Relaxed structures from a DFT study of Sn on Si's site at the 30° Shockley partial in Si (Fd-3m)

They can include metastable forms and reference structures, such as a clean host or a free molecule. Learned potentials proposed many of the starting structures, and made any amorphous part.

The defect in the perfect supercell (Si575Sn, charge +2), relaxed in r2SCAN:
576
Lattice="20.0042 -18.8602 0 20.0042 18.8602 0 0 0 15.3993" pbc="T T T"
Si 20.004 -16.502 0
Si 22.226 -15.72 0.001
Si 15.558 -13.356 0
Si 22.224 -13.361 0
Si 17.781 -12.574 0.001
Si 24.445 -12.579 0.002
Si 11.113 -10.214 -0.001
Si 17.78 -10.215 -0.001
Si 24.444 -10.219 0.001
Si 13.335 -9.431 0
Si 20.002 -9.432 0.001
Si 26.665 -9.436 0.003
Si 13.336 -7.072 -0.001
Si 20 -7.073 -0.001
Si 26.638 -7.074 0.016
Si 8.892 -6.288 0
Si 15.557 -6.289 0
Si 22.22 -6.289 0.001
Si 28.85 -6.291 0.022
Si 8.892 -3.929 -0.001
Si 15.559 -3.929 -0.001
Si 22.225 -3.93 0
Si 35.563 -3.928 0.003
Si 4.446 -3.146 0.001
Si 11.114 -3.146 0
Si 17.781 -3.147 0
Si 24.446 -3.145 0.001
Si 31.104 -3.106 0.022
Si 4.446 -0.786 -0.001
Si 11.114 -0.786 -0.001
Si 17.782 -0.788 -0.001
Si 24.448 -0.786 -0.001
Si 31.108 -0.755 0.014
Si 37.788 -0.784 0
Si 0.001 -0.002 0.001
Si 6.668 -0.004 0.001
Si 13.336 -0.003 0
Si 20.004 -0.003 0
Si 26.67 0 0.001
Si 33.341 0.005 0.002
Si 6.668 2.356 0
Si 13.337 2.356 -0.001
Si 20.005 2.356 -0.001
Si 26.671 2.359 -0.001
Si 33.341 2.364 0.001
Si 8.89 3.138 0.002
Si 15.56 3.137 0
Si 22.227 3.141 0.001
Si 28.892 3.146 0.001
Si 35.563 3.145 0.001
Si 8.889 5.497 0
Si 15.562 5.496 0
Si 22.228 5.5 -0.001
Si 28.894 5.505 -0.001
Si 11.113 6.282 0.002
Si 17.784 6.282 0.001
Si 24.45 6.285 0.001
Si 31.116 6.286 0
Si 11.112 8.643 0.003
Si 17.786 8.641 0.001
Si 24.451 8.644 -0.001
Si 13.351 9.389 0.025
Si 20.007 9.427 0.001
Si 26.673 9.429 0
Si 20.01 11.787 0
Si 26.675 11.789 -0.001
Si 15.6 12.569 0.025
Si 22.231 12.571 0
Si 22.229 14.931 -0.001
Si 17.783 15.715 0.001
Si 13.421 11.728 0.139
Si 18.892 -15.718 1.926
Si 18.891 -13.359 1.925
Si 25.56 -13.361 1.925
Si 14.446 -12.573 1.926
Si 21.113 -12.576 1.926
Si 14.447 -10.214 1.924
Si 21.111 -10.217 1.925
Si 27.78 -10.218 1.925
Si 10.002 -9.431 1.925
Si 16.668 -9.431 1.926
Si 23.332 -9.434 1.927
Si 10.003 -7.072 1.923
Si 16.668 -7.072 1.924
Si 23.321 -7.074 1.931
Si 30.005 -7.077 1.924
Si 12.224 -6.288 1.925
Si 18.889 -6.289 1.926
Si 25.536 -6.289 1.937
Si 5.558 -3.929 1.924
Si 12.225 -3.929 1.924
Si 18.892 -3.931 1.924
Si 25.557 -3.929 1.926
Si 32.233 -3.927 1.924
Si 7.78 -3.146 1.926
Si 14.447 -3.146 1.925
Si 21.113 -3.146 1.926
Si 27.781 -3.145 1.925
Si 34.454 -3.143 1.928
Si 1.114 -0.785 1.925
Si 7.78 -0.787 1.925
Si 14.448 -0.787 1.924
Si 21.116 -0.787 1.924
Si 27.781 -0.783 1.925
Si 34.452 -0.783 1.925
Si 3.336 -0.002 1.926
Si 10.002 -0.004 1.926
Si 16.671 -0.005 1.925
Si 23.337 -0.002 1.925
Si 29.997 0.018 1.937
Si 36.675 -0.001 1.926
Si 3.334 2.357 1.925
Si 10.003 2.355 1.925
Si 16.672 2.354 1.924
Si 23.338 2.357 1.924
Si 30.002 2.373 1.93
Si 36.674 2.359 1.925
Si 5.556 3.14 1.926
Si 12.224 3.138 1.926
Si 18.893 3.139 1.926
Si 25.56 3.142 1.926
Si 32.227 3.146 1.927
Si 12.226 5.497 1.926
Si 18.895 5.499 1.925
Si 25.561 5.501 1.924
Si 32.228 5.505 1.925
Si 7.778 6.282 1.926
Si 14.455 6.261 1.936
Si 21.117 6.284 1.926
Si 27.782 6.287 1.925
Si 14.461 8.613 1.942
Si 21.119 8.643 1.925
Si 27.784 8.646 1.924
Si 9.999 9.424 1.929
Si 16.676 9.423 1.929
Si 23.34 9.428 1.926
Si 16.704 11.786 1.941
Si 23.343 11.787 1.924
Si 18.918 12.571 1.936
Si 25.563 12.572 1.925
Si 18.897 14.931 1.926
Si 21.119 15.716 1.926
Si 32.23 -6.291 1.964
Si 20.004 -16.502 3.849
Si 15.557 -13.358 3.849
Si 22.226 -13.36 3.849
Si 11.113 -10.214 3.849
Si 17.779 -10.216 3.85
Si 24.447 -10.217 3.85
Si 13.334 -7.072 3.849
Si 26.668 -7.073 3.85
Si 8.893 -6.288 3.849
Si 15.555 -6.289 3.85
Si 28.892 -6.29 3.85
Si 8.892 -3.929 3.849
Si 15.558 -3.929 3.849
Si 22.224 -3.929 3.85
Si 28.895 -3.93 3.848
Si 17.78 -3.147 3.85
Si 31.116 -3.143 3.849
Si 4.447 -0.785 3.85
Si 11.114 -0.787 3.85
Si 17.783 -0.789 3.848
Si 24.447 -0.785 3.85
Si 31.116 -0.782 3.849
Si 37.787 -0.785 3.849
Si 20.003 -0.003 3.85
Si 6.669 2.357 3.85
Si 13.338 2.355 3.85
Si 20.006 2.356 3.849
Si 26.671 2.359 3.85
Si 33.339 2.36 3.85
Si 22.227 3.141 3.85
Si 8.891 5.499 3.85
Si 22.229 5.5 3.849
Si 24.45 6.285 3.85
Si 24.452 8.644 3.849
Si 26.673 9.43 3.849
Si 26.676 11.789 3.848
Si 22.231 14.931 3.85
Si 22.226 -15.719 3.851
Si 17.779 -12.575 3.851
Si 24.448 -12.576 3.851
Si 13.334 -9.431 3.85
Si 20 -9.433 3.851
Si 26.669 -9.433 3.851
Si 19.996 -7.074 3.852
Si 22.215 -6.289 3.855
Si 35.566 -3.929 3.851
Si 4.448 -3.145 3.851
Si 11.114 -3.146 3.85
Si 24.446 -3.144 3.851
Si 0.001 -0.002 3.85
Si 6.669 -0.002 3.851
Si 13.336 -0.004 3.85
Si 26.669 -0.001 3.851
Si 33.339 0 3.851
Si 8.891 3.14 3.851
Si 15.562 3.13 3.854
Si 35.562 3.142 3.85
Si 28.89 3.15 3.854
Si 15.567 5.486 3.857
Si 28.893 5.508 3.851
Si 11.114 6.282 3.851
Si 17.785 6.28 3.853
Si 31.116 6.287 3.851
Si 11.115 8.642 3.851
Si 17.788 8.64 3.852
Si 13.338 9.423 3.853
Si 20.01 9.426 3.852
Si 13.34 11.785 3.869
Si 20.022 11.786 3.857
Si 15.564 12.571 3.853
Si 22.239 12.572 3.854
Si 17.784 15.715 3.851
Si 18.892 -15.719 5.775
Si 18.892 -13.359 5.774
Si 25.561 -13.36 5.774
Si 14.445 -12.574 5.775
Si 21.114 -12.576 5.775
Si 14.446 -10.215 5.774
Si 21.113 -10.217 5.774
Si 27.783 -10.217 5.774
Si 10.001 -9.43 5.775
Si 16.667 -9.432 5.775
Si 23.335 -9.433 5.775
Si 10.003 -7.071 5.774
Si 16.664 -7.073 5.774
Si 23.334 -7.073 5.774
Si 30.005 -7.074 5.774
Si 12.224 -6.288 5.775
Si 18.884 -6.289 5.775
Si 25.557 -6.289 5.775
Si 32.228 -6.289 5.775
Si 5.56 -3.928 5.774
Si 12.225 -3.929 5.774
Si 18.891 -3.93 5.774
Si 25.56 -3.929 5.774
Si 32.229 -3.928 5.774
Si 7.781 -3.145 5.775
Si 14.447 -3.147 5.775
Si 21.113 -3.145 5.775
Si 27.782 -3.146 5.775
Si 34.452 -3.145 5.775
Si 1.113 -0.786 5.774
Si 7.781 -0.786 5.774
Si 14.448 -0.788 5.774
Si 21.114 -0.786 5.774
Si 27.783 -0.786 5.774
Si 34.452 -0.785 5.774
Si 3.335 -0.002 5.775
Si 10.003 -0.003 5.775
Si 16.672 -0.01 5.776
Si 23.335 -0.001 5.775
Si 30.004 0 5.775
Si 36.674 -0.001 5.775
Si 16.675 2.346 5.775
Si 3.334 2.357 5.774
Si 10.003 2.356 5.774
Si 23.337 2.358 5.774
Si 30.005 2.361 5.774
Si 36.674 2.358 5.774
Si 5.556 3.141 5.775
Si 12.225 3.139 5.775
Si 18.895 3.138 5.775
Si 25.559 3.143 5.775
Si 32.227 3.144 5.775
Si 12.227 5.498 5.775
Si 18.898 5.497 5.774
Si 25.561 5.502 5.774
Si 32.228 5.503 5.774
Si 7.779 6.284 5.775
Si 14.45 6.278 5.776
Si 21.119 6.282 5.776
Si 27.781 6.292 5.775
Si 14.452 8.638 5.775
Si 21.122 8.641 5.774
Si 27.783 8.649 5.774
Si 10.001 9.427 5.775
Si 16.673 9.426 5.776
Si 23.343 9.428 5.775
Si 16.678 11.787 5.774
Si 23.352 11.787 5.774
Si 18.9 12.571 5.775
Si 25.57 12.573 5.775
Si 18.897 14.931 5.774
Si 21.118 15.715 5.775
Si 20.004 -16.502 7.699
Si 22.226 -15.719 7.7
Si 15.557 -13.358 7.698
Si 22.226 -13.36 7.699
Si 17.779 -12.575 7.7
Si 24.448 -12.576 7.7
Si 11.113 -10.214 7.699
Si 17.779 -10.216 7.698
Si 24.447 -10.217 7.699
Si 13.335 -9.431 7.7
Si 20 -9.433 7.699
Si 26.669 -9.433 7.7
Si 13.335 -7.072 7.699
Si 19.996 -7.073 7.696
Si 26.668 -7.073 7.699
Si 8.893 -6.288 7.701
Si 15.555 -6.288 7.701
Si 22.215 -6.289 7.695
Si 28.892 -6.29 7.701
Si 8.892 -3.929 7.699
Si 15.558 -3.929 7.699
Si 22.224 -3.929 7.698
Si 28.895 -3.929 7.699
Si 35.566 -3.929 7.697
Si 4.448 -3.144 7.7
Si 11.114 -3.146 7.7
Si 17.78 -3.148 7.701
Si 24.446 -3.144 7.699
Si 31.116 -3.143 7.7
Si 4.447 -0.785 7.699
Si 11.115 -0.787 7.699
Si 17.783 -0.789 7.7
Si 24.448 -0.785 7.698
Si 31.116 -0.782 7.698
Si 37.787 -0.785 7.699
Si 0.001 -0.002 7.7
Si 6.669 -0.002 7.7
Si 13.336 -0.004 7.7
Si 20.004 -0.003 7.701
Si 26.669 -0.001 7.699
Si 33.339 0 7.699
Si 6.669 2.357 7.699
Si 13.338 2.355 7.699
Si 20.006 2.356 7.7
Si 26.671 2.359 7.698
Si 33.339 2.36 7.698
Si 8.891 3.14 7.7
Si 15.562 3.13 7.697
Si 22.227 3.141 7.701
Si 35.562 3.142 7.7
Si 28.89 3.151 7.695
Si 8.891 5.499 7.699
Si 15.567 5.487 7.693
Si 22.229 5.5 7.7
Si 28.893 5.508 7.696
Si 11.114 6.282 7.7
Si 17.785 6.28 7.699
Si 24.45 6.285 7.701
Si 31.116 6.288 7.699
Si 11.115 8.642 7.698
Si 17.788 8.64 7.697
Si 24.453 8.644 7.7
Si 13.338 9.423 7.699
Si 20.01 9.426 7.699
Si 26.673 9.43 7.701
Si 13.34 11.785 7.679
Si 20.022 11.786 7.692
Si 26.676 11.789 7.701
Si 15.564 12.571 7.698
Si 22.239 12.572 7.696
Si 22.231 14.931 7.699
Si 17.784 15.715 7.7
Si 18.892 -15.718 9.624
Si 18.891 -13.359 9.623
Si 25.56 -13.361 9.624
Si 14.446 -12.573 9.624
Si 21.113 -12.576 9.624
Si 14.447 -10.214 9.623
Si 21.112 -10.217 9.623
Si 27.78 -10.218 9.623
Si 10.002 -9.431 9.625
Si 16.668 -9.431 9.625
Si 23.332 -9.434 9.623
Si 10.003 -7.072 9.625
Si 16.668 -7.072 9.624
Si 23.321 -7.074 9.617
Si 30.005 -7.077 9.624
Si 12.224 -6.288 9.626
Si 18.889 -6.289 9.625
Si 25.536 -6.289 9.613
Si 32.23 -6.291 9.587
Si 5.558 -3.929 9.624
Si 12.225 -3.929 9.624
Si 18.892 -3.931 9.624
Si 25.557 -3.929 9.622
Si 32.233 -3.927 9.624
Si 7.78 -3.146 9.625
Si 14.447 -3.146 9.625
Si 21.114 -3.146 9.625
Si 27.781 -3.145 9.625
Si 34.454 -3.142 9.622
Si 1.114 -0.785 9.623
Si 7.78 -0.787 9.624
Si 14.448 -0.786 9.624
Si 21.116 -0.787 9.624
Si 27.781 -0.783 9.622
Si 34.452 -0.782 9.623
Si 3.336 -0.002 9.624
Si 10.002 -0.004 9.625
Si 16.671 -0.005 9.626
Si 23.337 -0.002 9.625
Si 29.997 0.019 9.613
Si 36.675 0 9.624
Si 3.334 2.357 9.623
Si 10.003 2.355 9.624
Si 16.672 2.354 9.625
Si 23.339 2.357 9.624
Si 30.002 2.374 9.617
Si 36.674 2.359 9.623
Si 5.556 3.14 9.625
Si 12.225 3.138 9.625
Si 18.894 3.14 9.625
Si 25.56 3.142 9.625
Si 32.227 3.146 9.623
Si 12.226 5.497 9.623
Si 18.896 5.499 9.624
Si 25.562 5.502 9.624
Si 32.229 5.505 9.623
Si 7.778 6.283 9.625
Si 14.455 6.262 9.616
Si 21.117 6.284 9.625
Si 27.782 6.287 9.625
Si 14.461 8.615 9.608
Si 21.119 8.643 9.624
Si 27.784 8.646 9.624
Si 9.999 9.424 9.622
Si 16.677 9.424 9.622
Si 23.34 9.428 9.625
Si 16.705 11.786 9.607
Si 23.343 11.787 9.624
Si 18.918 12.571 9.614
Si 25.563 12.572 9.626
Si 18.898 14.931 9.623
Si 21.119 15.716 9.625
Si 13.422 11.729 11.409
Si 20.004 -16.502 11.548
Si 22.226 -15.72 11.549
Si 15.558 -13.356 11.548
Si 22.224 -13.361 11.548
Si 17.781 -12.574 11.549
Si 24.446 -12.579 11.549
Si 11.113 -10.214 11.549
Si 17.78 -10.215 11.548
Si 24.444 -10.219 11.547
Si 13.335 -9.431 11.55
Si 20.002 -9.432 11.55
Si 26.665 -9.436 11.548
Si 13.336 -7.072 11.549
Si 20 -7.073 11.549
Si 26.638 -7.074 11.532
Si 15.557 -6.289 11.55
Si 22.22 -6.289 11.549
Si 28.85 -6.291 11.528
Si 8.892 -3.929 11.549
Si 15.559 -3.929 11.549
Si 22.225 -3.929 11.548
Si 35.564 -3.927 11.545
Si 17.781 -3.147 11.55
Si 24.446 -3.145 11.549
Si 31.104 -3.104 11.528
Si 4.446 -0.786 11.549
Si 11.114 -0.786 11.549
Si 17.783 -0.788 11.549
Si 24.449 -0.786 11.549
Si 31.108 -0.754 11.532
Si 37.788 -0.784 11.548
Si 0.002 -0.002 11.549
Si 6.668 -0.003 11.55
Si 26.67 0 11.549
Si 33.341 0.005 11.548
Si 6.668 2.356 11.549
Si 13.337 2.357 11.549
Si 20.005 2.356 11.549
Si 26.672 2.359 11.549
Si 33.341 2.364 11.547
Si 8.89 3.138 11.549
Si 28.892 3.146 11.549
Si 35.563 3.146 11.549
Si 8.889 5.497 11.549
Si 15.562 5.496 11.549
Si 22.228 5.5 11.549
Si 28.894 5.505 11.549
Si 11.113 6.283 11.55
Si 31.116 6.286 11.55
Si 11.112 8.643 11.546
Si 17.786 8.642 11.548
Si 24.451 8.644 11.549
Si 13.35 9.39 11.528
Si 20.008 9.427 11.55
Si 20.01 11.787 11.549
Si 26.675 11.789 11.549
Si 15.601 12.569 11.525
Si 22.229 14.931 11.549
Si 17.783 15.715 11.549
Si 8.892 -6.288 11.55
Si 28.891 -3.927 11.551
Si 4.446 -3.145 11.55
Si 11.114 -3.146 11.55
Si 13.336 -0.003 11.55
Si 20.004 -0.003 11.55
Si 15.56 3.137 11.551
Si 22.227 3.141 11.55
Si 17.784 6.282 11.55
Si 24.45 6.285 11.55
Si 26.673 9.43 11.55
Si 22.231 12.571 11.551
Si 18.898 -15.711 13.475
Si 18.895 -13.354 13.474
Si 25.55 -13.372 13.474
Si 14.446 -12.574 13.475
Si 21.116 -12.573 13.475
Si 14.447 -10.215 13.473
Si 21.114 -10.214 13.474
Si 27.761 -10.245 13.474
Si 10.002 -9.431 13.475
Si 16.668 -9.432 13.475
Si 23.336 -9.432 13.475
Si 10.003 -7.072 13.474
Si 16.668 -7.072 13.474
Si 23.331 -7.072 13.474
Si 29.839 -7.131 13.474
Si 12.224 -6.288 13.475
Si 18.889 -6.289 13.475
Si 25.552 -6.289 13.475
Sn 32.227 -6.289 13.475
Si 5.558 -3.929 13.474
Si 12.225 -3.929 13.474
Si 18.892 -3.93 13.474
Si 25.557 -3.929 13.473
Si 32.229 -3.752 13.473
Si 7.78 -3.145 13.475
Si 14.447 -3.146 13.475
Si 21.114 -3.146 13.475
Si 27.778 -3.142 13.475
Si 34.477 -3.106 13.475
Si 1.111 -0.788 13.474
Si 7.781 -0.786 13.474
Si 14.448 -0.787 13.474
Si 21.116 -0.787 13.474
Si 27.782 -0.782 13.473
Si 34.471 -0.755 13.473
Si 3.332 -0.006 13.475
Si 10.003 -0.003 13.475
Si 16.671 -0.005 13.475
Si 23.337 -0.002 13.475
Si 30.003 0.005 13.475
Si 36.689 0.018 13.475
Si 3.33 2.352 13.474
Si 10.003 2.357 13.474
Si 16.672 2.354 13.474
Si 23.338 2.357 13.474
Si 30.004 2.364 13.473
Si 36.682 2.372 13.473
Si 5.551 3.132 13.475
Si 12.225 3.141 13.475
Si 18.894 3.14 13.475
Si 25.56 3.142 13.475
Si 32.228 3.144 13.475
Si 12.226 5.501 13.474
Si 18.895 5.499 13.474
Si 25.561 5.502 13.474
Si 32.229 5.503 13.473
Si 7.765 6.263 13.475
Si 14.449 6.282 13.475
Si 21.117 6.284 13.475
Si 27.782 6.287 13.475
Si 14.454 8.642 13.475
Si 21.119 8.643 13.474
Si 27.784 8.646 13.474
Si 9.972 9.39 13.475
Si 16.676 9.424 13.475
Si 23.34 9.428 13.475
Si 16.674 11.783 13.474
Si 23.343 11.788 13.474
Si 18.895 12.57 13.475
Si 25.563 12.572 13.475
Si 18.893 14.93 13.474
Si 21.115 15.713 13.475
Si 28.891 -3.928 15.396
